Relaxed crystal structures

Ni4GaP (Pmc21), relaxed in r2SCAN:
{"group": "Pmc2_1", "cell": {"a": 3.455, "b": 6.873, "c": 5.753}, "sites": [["Ni", "2a", 0, 0.0821, 0], ["Ni", "2a", 0, 0.2912, 0.3815], ["Ni", "2b", 0.5, 0.1687, 0.6602], ["Ni", "2b", 0.5, 0.4074, 0.08], ["Ga", "2a", 0, 0.3841, 0.7799], ["P", "2b", 0.5, 0.1234, 0.2767]]}

Ni2GaSi2 (I4/mmm), relaxed in r2SCAN:
{"group": "I4/mmm", "cell": {"a": 3.113, "c": 12.65}, "sites": [["Ga", "2a", 0, 0, 0], ["Ni", "4e", 0, 0, 0.3803], ["Si", "4e", 0, 0, 0.196]]}

Ni2GaSi2 (P4/mmm), relaxed in r2SCAN:
{"group": "P4/mmm", "cell": {"a": 2.731, "c": 8.385}, "sites": [["Ga", "1a", 0, 0, 0], ["Ni", "2h", 0.5, 0.5, 0.2085], ["Si", "2g", 0, 0, 0.3605]]}

LiNi2Ga3 (P4/mmm), relaxed in r2SCAN:
{"group": "P4/mmm", "cell": {"a": 2.99, "c": 8.364}, "sites": [["Ga", "1a", 0, 0, 0], ["Ni", "2h", 0.5, 0.5, 0.1657], ["Ga", "2g", 0, 0, 0.3237], ["Li", "1d", 0.5, 0.5, 0.5]]}

Ni3GaAlSi4 (Imm2), relaxed in r2SCAN:
{"group": "Imm2", "cell": {"a": 3.832, "b": 11.55, "c": 5.46}, "sites": [["Ga", "2a", 0, 0, 0], ["Si", "4d", 0, 0.3348, -0.0083], ["Al", "2a", 0, 0, 0.4902], ["Si", "4d", 0, 0.3339, 0.4971], ["Ni", "4d", 0, 0.175, 0.2453], ["Ni", "2b", 0, 0.5, 0.2429]]}

Ni3GaGe2Si3 (Imm2), relaxed in revTPSS:
{"group": "Imm2", "cell": {"a": 3.893, "b": 11.712, "c": 5.471}, "sites": [["Ga", "2a", 0, 0, 0], ["Ge", "4d", 0, 0.3325, 0], ["Si", "2a", 0, 0, 0.4971], ["Si", "4d", 0, 0.3369, 0.5003], ["Ni", "4d", 0, 0.1685, 0.2525], ["Ni", "2b", 0, 0.5, 0.2433]]}

Ni3GaGe4Si (Imm2), relaxed in revTPSS:
{"group": "Imm2", "cell": {"a": 3.945, "b": 11.861, "c": 5.61}, "sites": [["Ga", "2a", 0, 0, 0], ["Ge", "4d", 0, 0.3332, 0.0055], ["Si", "2a", 0, 0, 0.5], ["Ge", "4d", 0, 0.3378, 0.5052], ["Ni", "4d", 0, 0.1656, 0.262], ["Ni", "2b", 0, 0.5, 0.2373]]}

Ni3Ga2Si4 (Immm), relaxed in r2SCAN:
{"group": "Immm", "cell": {"a": 3.837, "b": 11.571, "c": 5.459}, "sites": [["Ni", "2a", 0, 0, 0], ["Ni", "4g", 0, 0.3246, 0], ["Ga", "4j", 0.5, 0, 0.2554], ["Si", "8l", 0, 0.1663, 0.2527]]}

Ni4Ga2AlSi4P (P-42m), relaxed in revTPSS:
{"group": "P-42m", "cell": {"a": 5.441, "c": 5.452}, "sites": [["P", "1a", 0, 0, 0], ["Si", "1d", 0.5, 0.5, 0], ["Ga", "2f", 0.5, 0, 0.5], ["Al", "1b", 0.5, 0.5, 0.5], ["Si", "1c", 0, 0, 0.5], ["Si", "2e", 0.5, 0, 0], ["Ni", "4n", 0.2432, 0.2432, 0.2316]]}

Ni2Ga2Si (P3m1), relaxed in revTPSS:
{"group": "P3m1", "cell": {"a": 3.991, "c": 4.709}, "sites": [["Ga", "1a", 0, 0, 0], ["Ni", "1b", "1/3", "2/3", 0.148], ["Ni", "1c", "2/3", "1/3", 0.8468], ["Ga", "1b", "1/3", "2/3", 0.6386], ["Si", "1c", "2/3", "1/3", 0.3482]]}

Ni3GaGeSi4 (P3m1), relaxed in revTPSS:
{"group": "P3m1", "cell": {"a": 3.851, "c": 9.44}, "sites": [["Ni", "1a", 0, 0, 0], ["Ni", "1c", "2/3", "1/3", 0.3366], ["Ni", "1b", "1/3", "2/3", 0.659], ["Ga", "1b", "1/3", "2/3", 0.9134], ["Ge", "1a", 0, 0, 0.2478], ["Si", "1c", "2/3", "1/3", 0.0766], ["Si", "1b", "1/3", "2/3", 0.4178], ["Si", "1c", "2/3", "1/3", 0.5829], ["Si", "1a", 0, 0, 0.748]]}

Ni3Ga2GeSi3 (P3m1), relaxed in r2SCAN:
{"group": "P3m1", "cell": {"a": 3.883, "c": 9.546}, "sites": [["Ni", "1a", 0, 0, 0], ["Ni", "1c", "2/3", "1/3", 0.3253], ["Ni", "1b", "1/3", "2/3", 0.6651], ["Si", "1b", "1/3", "2/3", 0.9121], ["Ge", "1a", 0, 0, 0.2476], ["Si", "1c", "2/3", "1/3", 0.0739], ["Si", "1b", "1/3", "2/3", 0.4197], ["Ga", "1c", "2/3", "1/3", 0.5789], ["Ga", "1a", 0, 0, 0.7477]]}

Ni3Ga2GeSi3 (Pmmn), relaxed in r2SCAN:
{"group": "Pmmn", "origin": 1, "cell": {"a": 3.864, "b": 11.643, "c": 5.512}, "sites": [["Ge", "2a", 0, 0, 0.0041], ["Ga", "4e", 0, 0.3311, -0.0003], ["Si", "2a", 0, 0, 0.5061], ["Si", "4e", 0, 0.333, 0.4957], ["Ni", "4e", 0, 0.1645, 0.2745], ["Ni", "2b", 0, 0.5, 0.2654]]}

Ni3Ga2GeSi3 (Cmce), relaxed in r2SCAN:
{"group": "Cmce", "cell": {"a": 31.564, "b": 5.545, "c": 5.545}, "sites": [["Ni", "8d", 0.0412, 0, 0], ["Ni", "8d", 0.2904, 0, 0], ["Ni", "8d", 0.3777, 0, 0], ["Ge", "8f", 0, 0.3424, 0.1584], ["Ga", "16g", 0.3332, 0.3295, 0.1713], ["Si", "8e", 0.25, 0.253, 0.25], ["Si", "16g", 0.0833, 0.2538, 0.2496]]}

Ni3Ga2GeSi3 (Cm), relaxed in r2SCAN:
{"group": "Im", "cell": {"a": 11.65, "b": 3.866, "c": 5.518, "beta": 90.14}, "sites": [["Si", "2a", 0, 0, 0], ["Ga", "2a", 0.3347, 0, -0.0075], ["Ge", "2a", 0.662, 0, -0.0077], ["Ga", "2a", -0.0043, 0, 0.4978], ["Si", "2a", 0.3344, 0, 0.4903], ["Si", "2a", 0.6693, 0, 0.4945], ["Ni", "2a", 0.1661, 0, 0.2367], ["Ni", "2a", 0.8308, 0, 0.2253], ["Ni", "2a", 0.502, 0, 0.2708]]}
